Relaxed surfaces of AsSbTe3 (R3m)

Miller indices refer to the conventional cell with roughly a = 4.2 Å, c = 30.7 Å. A slab's termination, or an adsorbate's site, needn't be the most stable one. Unless it was free, the lattice is the bulk crystal's, which may come from another functional.

A (0001) slab (2 As, 2 Sb and 6 Te atoms), relaxed in r2SCAN+rVV10 with the first 4 atoms held:
10
Lattice="4.1651 0 0 -2.0825 3.607 0 0 0 31.5431" pbc="T T F"
As 0 0 12.728
Te 2.083 1.202 14.251
Te 0 2.405 17.292
Sb 0 0 19.053
Te 0 0 7.154
Sb 2.083 1.202 8.906
Te 0 2.405 10.922
Te 2.083 1.202 21.059
As 0 2.405 22.877
Te 0 0 24.39

A (11-20) slab (6 As, 6 Sb and 18 Te atoms), relaxed in r2SCAN+rVV10 with the first 10 atoms held:
30
Lattice="7.2141 0 0 2.4047 10.152 0 0 0 24.6926" pbc="T T F"
Te 7.214 0.014 11.305
As 4.809 1.818 11.305
Te 2.405 3.341 11.305
Te 7.214 6.382 11.305
Sb 4.809 8.143 11.305
Te 3.607 0.014 13.388
As 1.202 1.818 13.388
Te 6.012 3.341 13.388
Te 3.607 6.382 13.388
Sb 8.416 8.143 13.388
Te 7.062 0.078 7.022
Te 7.315 6.641 6.952
Sb 4.974 8.224 7.067
Te 2.109 3.422 7.21
As 4.297 2.007 7.34
As 0.8 1.73 8.887
Te 3.428 0.061 9.008
Te 3.676 6.568 8.998
Sb 8.477 8.282 8.985
Te 5.767 3.359 9.152
Te 2.16 3.359 15.54
Te 7.035 0.061 15.685
Te 7.283 6.568 15.694
Sb 4.87 8.282 15.708
As 4.407 1.73 15.806
As 0.69 2.007 17.353
Te 5.716 3.422 17.483
Sb 8.581 8.224 17.625
Te 3.455 0.078 17.67
Te 3.708 6.641 17.74

A (0 1 -1 11) slab (6 As, 6 Sb and 18 Te atoms), relaxed in r2SCAN+rVV10 with the first 12 atoms held:
30
Lattice="4.1651 0 0 2.0825 16.6729 0 0 0 27.974" pbc="T T F"
Te 2.083 14.836 11.533
Te 2.083 9.17 12.049
Sb 2.083 0.189 12.197
Te 4.165 2.375 13.07
Te 4.165 11.975 13.729
As 2.083 4.427 13.769
Te 4.165 6.308 14.245
Sb 2.083 14.001 14.393
Te 4.165 16.187 15.267
Te 2.083 9.114 15.925
As 4.165 1.566 15.965
Te 2.083 3.447 16.441
Te 4.164 3.924 7.193
Sb 2.082 6.032 7.945
Te 4.164 8.177 8.667
Te 2.082 0.913 9.299
As 2.082 10.395 9.673
Sb 4.165 2.931 9.869
Te 4.165 12.12 10.028
Te 2.082 5.251 10.685
As 4.164 7.367 11.318
Sb 4.166 11.131 16.705
Te 2.083 13.398 17.524
Te 4.165 6.126 18.19
As 4.165 15.559 18.321
Sb 2.083 8.037 18.599
Te 4.166 0.751 18.675
Te 4.166 10.522 19.687
As 2.083 12.53 20.037
Te 4.166 14.509 20.757

A (01-18) slab (6 As, 6 Sb and 18 Te atoms), relaxed in r2SCAN+rVV10 with the first 10 atoms held:
30
Lattice="4.1651 0 0 0 13.9851 0 0 0 28.7717" pbc="T T F"
Te 0 13.656 12.377
Sb 2.083 1.776 12.715
Te 0 4.072 13.234
As 2.083 6.208 13.602
Te 0 8.141 13.776
Te 2.083 11.175 14.995
Sb 0 13.28 15.333
Te 2.083 1.591 15.852
As 0 3.727 16.22
Te 2.083 5.66 16.395
Te 0 4.698 7.202
Sb 2.083 6.886 7.602
Te 0 9.144 7.975
As 2.083 11.47 8.644
Te 0 13.235 8.687
Te 2.083 2.073 9.738
Sb 0 4.162 10.015
Te 2.083 6.572 10.427
As 0 8.772 10.704
Te 2.083 10.648 11.184
Te 0 8.731 17.755
Sb 2.083 10.832 18.163
Te 0 13.223 18.539
As 2.083 1.474 18.924
Te 0 3.371 19.03
Te 2.083 6.134 20.39
Sb 0 8.097 20.545
Te 2.083 10.731 21.135
As 0 12.839 21.159
Te 2.083 0.873 21.537
